Relaxed structures from a DFT study of Nb in place of Hf at the 180° domain wall on (010) in polar orthorhombic (Pca21) HfO2

They can include metastable forms and reference structures, such as a clean host or a free molecule. Learned potentials proposed many of the starting structures, and made any amorphous part.

The defect with the wall at one place (Hf55NbO112, charge +1), relaxed in r2SCAN+rVV10:
168
Lattice="5.0433 5.2312 0 -5.0433 5.2312 0 0.0001 0.0002 35.0619" pbc="T T T"
O -1.254 1.369 0.221
O -3.775 6.487 0.221
O 1.268 6.487 0.221
O -1.253 6.6 0.222
Hf 0.042 2.801 1.162
Hf -2.48 5.054 1.162
Hf 2.563 5.054 1.162
Hf 0.042 8.032 1.162
O -3.128 3.283 2.106
O 1.915 3.283 2.106
O -0.607 4.571 2.107
O -0.607 9.802 2.106
O -0.604 1.95 2.883
O -3.126 5.903 2.883
O 1.918 5.903 2.883
O -0.604 7.182 2.883
Hf 0.054 0.179 3.846
Hf 0.054 5.41 3.846
Hf -2.468 7.674 3.846
Hf 2.576 7.674 3.846
O -1.209 3.858 4.789
O -3.731 3.994 4.789
O 1.312 3.994 4.789
O -1.209 9.09 4.789
O 1.311 1.378 5.219
O -1.211 6.474 5.218
O 3.833 6.474 5.218
O 1.311 6.609 5.218
Hf 0.053 2.794 6.166
Hf -2.469 5.057 6.166
Hf 2.575 5.057 6.166
Hf 0.053 8.025 6.166
O -3.127 3.285 7.124
O 1.916 3.285 7.124
O -0.606 4.565 7.124
O -0.606 9.796 7.124
O -0.612 1.953 7.901
O -3.134 5.897 7.901
O 1.909 5.897 7.901
O -0.612 7.184 7.901
Hf 0.036 0.182 8.85
Hf 0.036 5.413 8.85
Hf -2.486 7.667 8.85
Hf 2.557 7.667 8.85
O 1.26 3.866 9.786
O -1.261 3.981 9.786
O 3.782 3.981 9.786
O 1.26 9.098 9.786
O 1.288 1.369 10.24
O -1.234 6.479 10.24
O 3.81 6.479 10.24
O 1.288 6.6 10.24
Hf -0.012 2.796 11.154
Hf -2.534 5.051 11.153
Hf 2.509 5.051 11.154
Hf -0.012 8.027 11.153
O -1.882 3.285 12.128
O 3.161 3.285 12.129
O 0.639 4.562 12.127
O 0.64 9.792 12.128
O 0.62 1.948 12.9
O -1.903 5.896 12.9
O 3.141 5.897 12.9
O 0.618 7.18 12.901
Hf -0.043 0.175 13.836
Hf -0.044 5.405 13.838
Hf -2.565 7.67 13.838
Hf 2.477 7.671 13.837
O 1.226 3.849 14.813
O -1.296 3.993 14.816
O 3.749 3.995 14.816
O 1.225 9.082 14.819
O -1.309 1.384 15.232
O -3.832 6.459 15.236
O 1.212 6.461 15.234
O -1.309 6.615 15.234
Hf -0.041 2.782 16.163
Hf -2.562 5.057 16.165
Hf 2.483 5.061 16.16
Hf -0.041 8.016 16.162
O -1.871 3.305 17.175
O 3.169 3.308 17.171
O 0.652 4.536 17.164
O 0.655 9.762 17.187
O 0.626 1.931 17.904
O -1.897 5.912 17.899
O 3.148 5.916 17.897
O 0.624 7.166 17.901
Hf -0.056 5.393 18.835
Hf -2.586 7.677 18.84
Hf 2.452 7.674 18.85
Hf -0.067 0.17 18.853
O 1.205 3.832 19.842
O -1.313 4.007 19.839
O 3.726 4.007 19.844
O 1.199 9.064 19.9
O -1.34 1.395 20.244
O 1.185 6.432 20.236
O -1.33 6.619 20.237
O -3.86 6.443 20.267
Hf -0.069 2.783 21.18
Hf -2.559 5.071 21.175
Hf 2.461 5.057 21.185
Hf -0.076 7.979 21.184
O -1.904 3.31 22.181
O 3.142 3.289 22.172
O 0.649 4.511 22.208
O 0.584 9.805 22.283
O 0.578 1.889 22.929
O -1.88 5.927 22.882
O 3.23 5.896 22.913
O 0.67 7.144 22.874
Nb -0.046 0.165 23.88
Hf -0.063 5.404 23.881
Hf -2.592 7.68 23.858
Hf 2.474 7.681 23.878
O -1.327 4.024 24.841
O 3.754 4.075 24.797
O 1.179 9.086 24.803
O 1.213 3.814 24.855
O -1.296 1.392 25.222
O -3.874 6.384 25.175
O 1.206 6.46 25.234
O -1.34 6.662 25.228
Hf -0.063 2.798 26.23
Hf -2.574 5.064 26.234
Hf 2.465 5.076 26.229
Hf -0.051 8.021 26.229
O -1.888 3.303 27.173
O 3.165 3.314 27.16
O 0.635 4.554 27.183
O 0.647 9.774 27.178
O 0.682 1.913 27.872
O -1.854 5.933 27.895
O 3.186 5.936 27.896
O 0.659 7.16 27.899
Hf -0.029 0.175 28.909
Hf -0.029 5.408 28.915
Hf -2.547 7.684 28.903
Hf 2.488 7.683 28.917
O 1.222 3.847 29.835
O -1.302 4.008 29.836
O 3.743 4.007 29.833
O 1.22 9.082 29.84
O -3.806 6.474 30.245
O -1.283 1.386 30.253
O 1.238 6.473 30.256
O -1.286 6.619 30.254
Hf -0.034 2.797 31.237
Hf -2.558 5.063 31.236
Hf 2.488 5.06 31.236
Hf -0.036 8.029 31.238
O -1.894 3.288 32.169
O 3.149 3.288 32.17
O 0.628 4.572 32.168
O 0.626 9.804 32.169
O 0.65 1.95 32.94
O -1.872 5.908 32.941
O 3.17 5.908 32.94
O 0.648 7.183 32.942
Hf -0.004 0.185 33.921
Hf -0.004 5.416 33.92
Hf -2.525 7.672 33.92
Hf 2.517 7.673 33.919
O -1.225 3.867 34.829
O -3.747 3.989 34.829
O 1.296 3.989 34.829
O -1.225 9.098 34.829

The defect with the wall at one place (Hf55NbO112, charge +1), relaxed in r2SCAN+rVV10:
168
Lattice="5.0433 5.2312 0 -5.0433 5.2312 0 0.0001 0.0002 35.0619" pbc="T T T"
O -1.228 1.368 0.232
O -3.749 6.478 0.231
O 1.294 6.478 0.231
O -1.228 6.599 0.232
Hf 0.073 2.795 1.145
Hf -2.448 5.05 1.145
Hf 2.594 5.05 1.145
Hf 0.073 8.026 1.145
O -3.1 3.284 2.12
O 1.943 3.283 2.119
O -0.578 4.561 2.119
O -0.579 9.791 2.119
O -0.559 1.947 2.891
O -3.08 5.896 2.891
O 1.964 5.895 2.892
O -0.558 7.179 2.892
Hf 0.103 0.174 3.828
Hf 0.104 5.404 3.829
Hf -2.417 7.67 3.828
Hf 2.625 7.668 3.829
O -1.166 3.848 4.804
O -3.688 3.994 4.807
O 1.356 3.992 4.808
O -1.164 9.081 4.81
O -1.151 1.227 5.228
O -1.152 6.46 5.225
O -3.673 6.614 5.223
O 1.37 6.613 5.226
Hf 0.102 2.781 6.154
Hf -2.422 5.059 6.151
Hf 2.623 5.056 6.157
Hf 0.102 8.015 6.153
O -3.107 3.306 7.161
O 1.933 3.304 7.166
O -0.59 4.535 7.155
O -0.593 9.761 7.178
O -0.565 1.929 7.895
O -3.087 5.914 7.888
O 1.958 5.911 7.89
O -0.562 7.165 7.892
Hf 0.128 0.169 8.844
Hf 0.117 5.391 8.826
Hf -2.39 7.673 8.84
Hf 2.648 7.676 8.83
O -1.143 3.831 9.833
O -3.664 4.005 9.835
O 1.374 4.005 9.83
O -1.138 9.062 9.891
O -1.123 6.431 10.227
O -3.642 6.625 10.235
O 1.392 6.617 10.228
O -1.122 1.21 10.258
Hf 0.131 2.782 11.171
Hf -2.4 5.055 11.176
Hf 2.62 5.07 11.166
Hf 0.138 7.978 11.175
O -3.081 3.287 12.163
O 1.965 3.308 12.172
O -0.587 4.51 12.199
O -0.523 9.804 12.274
O -0.517 1.887 12.92
O -3.169 5.894 12.904
O 1.941 5.925 12.873
O -0.608 7.143 12.864
Hf 2.654 7.678 13.849
Nb 0.108 0.163 13.87
Hf 0.125 5.402 13.871
Hf -2.413 7.679 13.869
O -1.151 3.812 14.845
O 1.388 4.023 14.832
O -3.692 4.073 14.789
O -1.118 9.084 14.794
O -1.108 1.151 15.166
O -1.145 6.458 15.225
O -3.686 6.623 15.212
O 1.401 6.66 15.219
Hf 0.125 2.797 16.221
Hf -2.403 5.074 16.22
Hf 2.635 5.062 16.224
Hf 0.113 8.02 16.22
O -3.104 3.313 17.151
O 1.949 3.302 17.164
O -0.574 4.553 17.173
O -0.587 9.772 17.169
O -0.621 1.912 17.863
O -3.124 5.935 17.887
O 1.915 5.932 17.886
O -0.598 7.159 17.89
Hf 0.09 0.173 18.899
Hf 0.091 5.407 18.906
Hf -2.426 7.681 18.907
Hf 2.609 7.683 18.894
O -1.16 3.846 19.826
O -3.681 4.006 19.823
O 1.363 4.006 19.826
O -1.158 9.081 19.831
O -1.176 1.241 20.236
O -1.177 6.471 20.247
O -3.699 6.616 20.244
O 1.347 6.618 20.245
Hf 0.095 2.796 21.227
Hf -2.427 5.059 21.227
Hf 2.619 5.062 21.227
Hf 0.097 8.027 21.229
O -3.088 3.287 22.161
O 1.955 3.287 22.16
O -0.567 4.571 22.159
O -0.565 9.803 22.16
O -0.589 1.949 22.931
O -3.109 5.907 22.931
O 1.933 5.907 22.932
O -0.587 7.182 22.933
Hf 0.065 0.184 23.912
Hf 0.065 5.415 23.911
Hf -2.457 7.672 23.91
Hf 2.586 7.671 23.912
O 1.286 3.866 24.82
O -1.236 3.988 24.82
O 3.808 3.989 24.82
O 1.286 9.097 24.82
O -1.208 1.255 25.274
O 1.314 1.369 25.274
O -1.208 6.486 25.274
O 1.314 6.599 25.274
Hf 0.019 2.8 26.215
Hf -2.503 5.054 26.215
Hf 2.54 5.054 26.215
Hf 0.018 8.031 26.215
O -1.855 3.283 27.159
O -4.376 4.57 27.159
O 0.667 4.57 27.159
O -1.855 8.514 27.159
O 0.664 1.95 27.936
O -1.857 5.902 27.936
O 3.186 5.902 27.936
O 0.664 7.181 27.936
Hf 0.007 0.178 28.899
Hf 0.006 5.41 28.899
Hf -2.515 7.673 28.899
Hf 2.528 7.673 28.899
O 1.27 3.858 29.842
O -1.252 3.993 29.842
O 3.792 3.993 29.842
O 1.27 9.089 29.842
O -1.25 1.377 30.271
O -3.772 6.473 30.272
O 1.271 6.473 30.271
O -1.25 6.608 30.272
Hf 0.008 2.793 31.22
Hf -2.514 5.057 31.219
Hf 2.529 5.057 31.219
Hf 0.008 8.024 31.22
O -1.855 3.285 32.177
O -4.377 4.564 32.178
O 0.667 4.564 32.178
O -1.855 8.516 32.177
O 0.673 1.952 32.954
O -1.849 5.896 32.954
O 3.195 5.896 32.954
O 0.673 7.183 32.954
Hf 0.025 0.181 33.904
Hf 0.025 5.412 33.904
Hf -2.497 7.666 33.904
Hf 2.547 7.666 33.904
O -1.2 3.865 34.839
O -3.721 3.981 34.84
O 1.322 3.981 34.839
O -1.2 9.097 34.839

The defect with the wall at one place (Hf55NbO112, charge +1), relaxed in r2SCAN+rVV10:
168
Lattice="5.0433 5.2312 0 -5.0433 5.2312 0 0.0001 0.0002 35.0619" pbc="T T T"
O -1.264 1.367 0.228
O -3.785 6.482 0.228
O 1.258 6.481 0.228
O -1.264 6.599 0.228
Hf 0.033 2.797 1.156
Hf -2.489 5.051 1.155
Hf 2.555 5.051 1.155
Hf 0.033 8.028 1.156
O -3.138 3.282 2.113
O 1.905 3.282 2.113
O -0.617 4.565 2.113
O -0.617 9.797 2.113
O -0.608 1.949 2.89
O -3.13 5.897 2.89
O 1.913 5.897 2.89
O -0.608 7.18 2.89
Hf 0.049 0.176 3.84
Hf 0.049 5.407 3.84
Hf -2.473 7.67 3.839
Hf 2.57 7.669 3.839
O -1.219 3.856 4.796
O -3.74 3.989 4.796
O 1.303 3.989 4.796
O -1.219 9.087 4.796
O 1.309 1.375 5.226
O -1.213 6.469 5.226
O 3.831 6.47 5.226
O 1.309 6.606 5.226
Hf 0.047 2.789 6.159
Hf -2.475 5.054 6.159
Hf 2.568 5.054 6.16
Hf 0.046 8.02 6.16
O -3.136 3.285 7.132
O 1.909 3.284 7.131
O -0.614 4.558 7.132
O -0.614 9.79 7.131
O -0.614 1.951 7.908
O -3.136 5.891 7.909
O 1.908 5.891 7.909
O -0.614 7.182 7.909
Hf 0.034 0.179 8.843
Hf 0.033 5.409 8.845
Hf -2.489 7.662 8.845
Hf 2.554 7.664 8.844
O 1.259 3.863 9.791
O -1.263 3.975 9.794
O 3.781 3.977 9.793
O 1.258 9.097 9.796
O 1.287 1.365 10.249
O -1.235 6.473 10.248
O 3.809 6.474 10.245
O 1.287 6.599 10.248
Hf -0.017 2.789 11.148
Hf 2.507 5.05 11.145
Hf -0.016 8.023 11.147
Hf -2.538 5.047 11.15
O -1.883 3.284 12.141
O 3.158 3.286 12.136
O 0.64 4.554 12.129
O 0.643 9.78 12.152
O 0.608 1.944 12.909
O -1.915 5.894 12.905
O 3.13 5.898 12.903
O 0.606 7.18 12.907
Hf -0.062 0.172 13.839
Hf -0.051 5.395 13.821
Hf -2.582 7.671 13.826
Hf 2.456 7.668 13.836
O 1.211 3.838 14.82
O -1.306 3.998 14.817
O 3.732 3.998 14.822
O 1.205 9.069 14.879
O -1.331 1.388 15.233
O 1.193 6.435 15.225
O -1.321 6.612 15.226
O -3.851 6.446 15.255
Hf -0.063 2.783 16.161
Hf -2.552 5.068 16.156
Hf 2.468 5.053 16.166
Hf -0.069 7.979 16.166
O -1.902 3.306 17.161
O 3.144 3.285 17.153
O 0.651 4.511 17.189
O 0.586 9.804 17.263
O 0.578 1.888 17.913
O -1.881 5.922 17.867
O 3.23 5.892 17.898
O 0.668 7.145 17.859
Hf -2.59 7.677 18.84
Nb -0.045 0.164 18.86
Hf -0.061 5.402 18.863
Hf 2.476 7.679 18.861
O 1.214 3.813 19.837
O -1.325 4.021 19.823
O 3.756 4.072 19.78
O 1.181 9.084 19.785
O -1.294 1.39 20.204
O -3.873 6.383 20.157
O 1.208 6.458 20.217
O -1.338 6.66 20.21
Hf -0.062 2.796 21.213
Hf -2.573 5.062 21.216
Hf 2.466 5.074 21.21
Hf -0.05 8.02 21.21
O 3.166 3.314 22.143
O -1.886 3.302 22.156
O 0.637 4.551 22.166
O 0.65 9.771 22.162
O 0.681 1.911 22.853
O -1.855 5.933 22.876
O 3.185 5.936 22.877
O 0.658 7.158 22.881
Hf -0.033 0.172 23.89
Hf -0.034 5.405 23.896
Hf -2.552 7.684 23.885
Hf 2.483 7.682 23.898
O 1.215 3.842 24.823
O -1.308 4.011 24.824
O 3.737 4.011 24.821
O 1.214 9.077 24.829
O -1.287 1.391 25.232
O -3.81 6.466 25.224
O 1.234 6.465 25.235
O -1.29 6.624 25.233
Hf -0.036 2.792 26.222
Hf -2.56 5.065 26.223
Hf 2.486 5.062 26.223
Hf -0.038 8.024 26.225
O -1.875 3.302 27.174
O 3.168 3.302 27.175
O 0.647 4.555 27.174
O 0.645 9.787 27.175
O 0.662 1.93 27.905
O -1.861 5.925 27.907
O 3.182 5.925 27.906
O 0.66 7.162 27.908
Hf -0.027 0.176 28.906
Hf -0.027 5.406 28.905
Hf -2.548 7.679 28.906
Hf 2.495 7.68 28.905
O 1.228 3.851 29.842
O -1.294 4.003 29.842
O 3.75 4.003 29.842
O 1.228 9.083 29.842
O -1.286 1.383 30.261
O -3.807 6.472 30.262
O 1.236 6.471 30.262
O -1.285 6.613 30.262
Hf -0.033 2.795 31.23
Hf -2.554 5.058 31.229
Hf 2.489 5.059 31.229
Hf -0.032 8.026 31.23
O -1.895 3.285 32.175
O 3.148 3.285 32.175
O 0.627 4.567 32.175
O 0.627 9.799 32.175
O 0.64 1.95 32.949
O -1.881 5.901 32.949
O 3.162 5.902 32.949
O 0.64 7.181 32.949
Hf -0.012 0.182 33.914
Hf -0.012 5.413 33.914
Hf -2.533 7.668 33.913
Hf 2.51 7.668 33.913
O -1.236 3.866 34.836
O -3.758 3.984 34.836
O 1.285 3.984 34.836
O -1.236 9.097 34.836

The defect with the wall at one place (Hf55NbO112, charge +1), relaxed in r2SCAN+rVV10:
168
Lattice="5.0433 5.2312 0 -5.0433 5.2312 0 0.0001 0.0002 35.0619" pbc="T T T"
O -1.269 1.367 0.228
O -3.79 6.482 0.228
O 1.253 6.482 0.228
O -1.269 6.598 0.228
Hf 0.027 2.796 1.156
Hf -2.494 5.052 1.156
Hf 2.549 5.052 1.155
Hf 0.027 8.027 1.156
O -3.146 3.283 2.115
O 1.897 3.283 2.115
O -0.625 4.564 2.115
O -0.625 9.796 2.115
O -0.615 1.948 2.889
O -3.137 5.898 2.889
O 1.906 5.898 2.889
O -0.615 7.18 2.889
Hf 0.043 0.175 3.84
Hf 0.044 5.407 3.84
Hf -2.478 7.67 3.839
Hf 2.565 7.67 3.839
O -1.225 3.852 4.802
O -3.746 3.993 4.802
O 1.297 3.993 4.802
O -1.225 9.083 4.802
O 1.303 1.381 5.223
O -1.219 6.463 5.222
O 3.824 6.463 5.223
O 1.303 6.613 5.223
Hf 0.037 2.786 6.163
Hf -2.485 5.058 6.163
Hf 2.558 5.058 6.163
Hf 0.036 8.017 6.163
O -3.17 3.301 7.155
O 1.875 3.3 7.153
O -0.648 4.543 7.155
O -0.647 9.775 7.154
O -0.639 1.933 7.892
O -3.161 5.909 7.892
O 1.882 5.908 7.892
O -0.639 7.165 7.891
Hf 0.04 0.171 8.846
Hf 0.038 5.403 8.847
Hf -2.483 7.671 8.846
Hf 2.561 7.671 8.846
O -1.233 3.847 9.824
O -3.751 3.994 9.828
O 1.29 3.992 9.822
O -1.229 9.079 9.822
O 1.307 1.378 10.245
O -1.216 6.463 10.243
O 3.828 6.462 10.242
O 1.307 6.613 10.244
Hf 0.038 2.784 11.171
Hf -2.484 5.056 11.174
Hf 2.561 5.055 11.168
Hf 0.038 8.018 11.172
O -3.157 3.296 12.175
O 1.896 3.286 12.156
O -0.624 4.553 12.15
O -0.627 9.787 12.158
O -0.623 1.95 12.933
O -3.144 5.888 12.94
O 1.903 5.894 12.922
O -0.624 7.181 12.928
Hf 0.037 5.405 13.844
Hf 0.025 0.177 13.86
Hf -2.497 7.665 13.855
Hf 2.546 7.663 13.865
O 1.252 3.861 14.813
O -1.266 3.979 14.81
O 3.774 3.977 14.816
O 1.244 9.098 14.873
O 1.284 1.364 15.287
O -1.23 6.469 15.261
O 3.803 6.471 15.266
O 1.283 6.587 15.257
Hf -0.03 2.794 16.163
Hf 2.505 5.043 16.168
Hf -2.522 5.062 16.16
Hf -0.033 7.989 16.168
O -1.906 3.284 17.142
O 3.142 3.265 17.136
O 0.648 4.531 17.171
O 0.581 9.82 17.248
O 0.565 1.899 17.933
O -1.897 5.904 17.895
O 3.216 5.877 17.922
O 0.65 7.16 17.886
Hf -2.578 7.673 18.845
Nb -0.037 0.169 18.866
Hf -0.052 5.405 18.868
Hf 2.484 7.675 18.863
O 1.225 3.819 19.831
O -1.315 4.012 19.819
O 3.767 4.062 19.779
O 1.192 9.095 19.78
O -1.282 1.383 20.21
O -3.861 6.39 20.166
O 1.221 6.464 20.224
O -1.325 6.653 20.218
Hf -0.052 2.796 21.212
Hf -2.563 5.06 21.215
Hf 2.475 5.071 21.21
Hf -0.04 8.021 21.21
O 3.172 3.311 22.143
O -1.881 3.299 22.154
O 0.642 4.552 22.163
O 0.656 9.773 22.161
O 0.682 1.912 22.857
O -1.854 5.929 22.879
O 3.187 5.933 22.88
O 0.66 7.159 22.883
Hf -0.029 0.171 23.891
Hf -0.03 5.405 23.897
Hf -2.548 7.683 23.886
Hf 2.488 7.681 23.898
O 1.219 3.841 24.823
O -1.304 4.009 24.823
O 3.741 4.009 24.821
O 1.218 9.076 24.828
O -1.283 1.389 25.233
O -3.806 6.466 25.226
O 1.238 6.465 25.236
O -1.286 6.622 25.234
Hf -0.034 2.792 26.222
Hf -2.557 5.064 26.223
Hf 2.488 5.061 26.223
Hf -0.036 8.023 26.225
O -1.874 3.301 27.174
O 3.17 3.3 27.175
O 0.648 4.555 27.173
O 0.647 9.787 27.174
O 0.662 1.929 27.906
O -1.861 5.924 27.907
O 3.182 5.925 27.906
O 0.659 7.162 27.908
Hf -0.028 0.175 28.906
Hf -0.027 5.405 28.905
Hf -2.549 7.679 28.906
Hf 2.494 7.679 28.905
O 1.226 3.85 29.842
O -1.295 4.003 29.842
O 3.748 4.003 29.842
O 1.226 9.082 29.842
O -1.287 1.382 30.261
O -3.808 6.471 30.262
O 1.235 6.471 30.262
O -1.287 6.613 30.262
Hf -0.035 2.794 31.23
Hf -2.556 5.058 31.229
Hf 2.487 5.058 31.229
Hf -0.035 8.025 31.23
O -1.898 3.284 32.175
O 3.146 3.284 32.175
O 0.624 4.567 32.175
O 0.624 9.798 32.175
O 0.636 1.95 32.949
O -1.885 5.901 32.949
O 3.158 5.901 32.949
O 0.636 7.181 32.949
Hf -0.016 0.181 33.913
Hf -0.016 5.413 33.913
Hf -2.538 7.669 33.913
Hf 2.505 7.668 33.913
O -1.241 3.866 34.836
O -3.763 3.984 34.837
O 1.28 3.984 34.837
O -1.241 9.097 34.836

The defect with the wall at one place (Hf55NbO112, charge +1), relaxed in r2SCAN+rVV10:
168
Lattice="5.0433 5.2312 0 -5.0433 5.2312 0 0.0001 0.0002 35.0619" pbc="T T T"
O -1.216 1.366 0.223
O -3.737 6.481 0.223
O 1.306 6.481 0.223
O -1.216 6.597 0.223
Hf 0.081 2.795 1.152
Hf -2.441 5.051 1.151
Hf 2.602 5.051 1.151
Hf 0.08 8.027 1.152
O -3.093 3.283 2.111
O 1.95 3.283 2.111
O -0.572 4.563 2.111
O -0.572 9.794 2.111
O -0.561 1.947 2.885
O -3.083 5.898 2.885
O 1.96 5.898 2.885
O -0.561 7.179 2.885
Hf 0.099 0.175 3.836
Hf 0.098 5.406 3.836
Hf -2.423 7.67 3.835
Hf 2.62 7.67 3.835
O -1.169 3.851 4.799
O -3.691 3.994 4.8
O 1.353 3.994 4.799
O -1.169 9.082 4.799
O -1.164 1.231 5.219
O -1.164 6.462 5.218
O -3.685 6.613 5.218
O 1.358 6.613 5.219
Hf 0.092 2.786 6.16
Hf -2.429 5.058 6.16
Hf 2.614 5.058 6.16
Hf 0.093 8.017 6.161
O -3.116 3.302 7.155
O 1.927 3.302 7.154
O -0.593 4.542 7.153
O -0.595 9.772 7.154
O -0.584 1.932 7.887
O -3.105 5.911 7.887
O 1.938 5.91 7.887
O -0.583 7.164 7.887
Hf 0.099 0.171 8.842
Hf 0.1 5.401 8.844
Hf -2.422 7.673 8.843
Hf 2.621 7.672 8.844
O -1.17 3.843 9.825
O -3.693 4 9.828
O 1.352 3.998 9.829
O -1.169 9.075 9.831
O -1.153 1.223 10.24
O -1.154 6.457 10.238
O -3.676 6.619 10.235
O 1.367 6.618 10.238
Hf 0.098 2.781 11.173
Hf -2.426 5.061 11.171
Hf 2.618 5.057 11.175
Hf 0.097 8.015 11.172
O -3.113 3.306 12.179
O 1.927 3.304 12.184
O -0.595 4.538 12.172
O -0.6 9.763 12.195
O -0.578 1.931 12.914
O -3.099 5.915 12.908
O 1.945 5.911 12.909
O -0.574 7.167 12.912
Hf 0.101 5.395 13.846
Hf 0.111 0.172 13.864
Hf -2.406 7.674 13.861
Hf 2.63 7.674 13.851
O -1.16 3.839 14.84
O -3.682 4.001 14.846
O 1.357 4.001 14.843
O -1.155 9.073 14.903
O -1.14 1.22 15.283
O -1.141 6.443 15.251
O -3.661 6.619 15.257
O 1.373 6.609 15.253
Hf 0.115 2.789 16.182
Hf -2.414 5.052 16.19
Hf 2.605 5.068 16.186
Hf 0.123 7.986 16.19
O -3.057 3.264 17.148
O 1.978 3.29 17.164
O -0.565 4.534 17.183
O -0.504 9.821 17.263
O -3.167 5.873 17.942
O 1.949 5.905 17.924
O -0.601 7.168 17.909
O -0.524 1.904 17.962
Nb 0.046 0.19 18.889
Hf 0.082 5.412 18.89
Hf -2.459 7.656 18.88
Hf 2.595 7.687 18.88
O 1.304 3.857 19.811
O -1.233 3.983 19.805
O 3.834 4.029 19.774
O 1.257 9.142 19.75
O -1.171 1.216 20.216
O 1.294 1.345 20.232
O -1.201 6.491 20.252
O 1.341 6.632 20.256
Hf 0.027 2.806 21.207
Hf -2.496 5.059 21.202
Hf 2.539 5.054 21.207
Hf 0.027 8.036 21.205
O -1.854 3.271 22.119
O -4.361 4.564 22.133
O 0.672 4.573 22.134
O -1.852 8.511 22.113
O 0.684 1.942 22.897
O -1.846 5.906 22.902
O 3.206 5.913 22.893
O 0.671 7.177 22.903
Hf 0.018 0.176 23.89
Hf 0.013 5.409 23.895
Hf -2.505 7.676 23.888
Hf 2.534 7.678 23.89
O 1.268 3.851 24.814
O -1.255 3.999 24.813
O 3.79 4 24.81
O 1.268 9.083 24.817
O -1.236 1.383 25.232
O -3.756 6.47 25.233
O 1.287 6.469 25.234
O -1.236 6.615 25.236
Hf 0.016 2.791 26.216
Hf -2.506 5.06 26.217
Hf 2.538 5.06 26.215
Hf 0.016 8.023 26.217
O -1.827 3.297 27.167
O -4.349 4.555 27.167
O 0.695 4.555 27.166
O -1.826 8.529 27.166
O 0.706 1.931 27.903
O -1.816 5.921 27.904
O 3.228 5.921 27.903
O 0.706 7.162 27.904
Hf 0.022 0.174 28.901
Hf 0.022 5.405 28.9
Hf -2.499 7.677 28.9
Hf 2.544 7.677 28.9
O 1.277 3.85 29.836
O -1.244 4 29.836
O 3.799 4 29.836
O 1.277 9.081 29.836
O -1.236 1.38 30.256
O -3.758 6.47 30.256
O 1.285 6.47 30.256
O -1.236 6.612 30.256
Hf 0.016 2.793 31.225
Hf -2.505 5.057 31.224
Hf 2.538 5.057 31.224
Hf 0.016 8.024 31.225
O -1.846 3.283 32.17
O -4.367 4.566 32.17
O 0.676 4.566 32.17
O -1.846 8.514 32.17
O 0.688 1.948 32.944
O -1.833 5.9 32.944
O 3.21 5.9 32.944
O 0.689 7.18 32.944
Hf 0.036 0.18 33.909
Hf 0.036 5.412 33.909
Hf -2.485 7.667 33.908
Hf 2.558 7.668 33.908
O -1.188 3.865 34.832
O -3.71 3.983 34.832
O 1.334 3.983 34.832
O -1.188 9.096 34.832
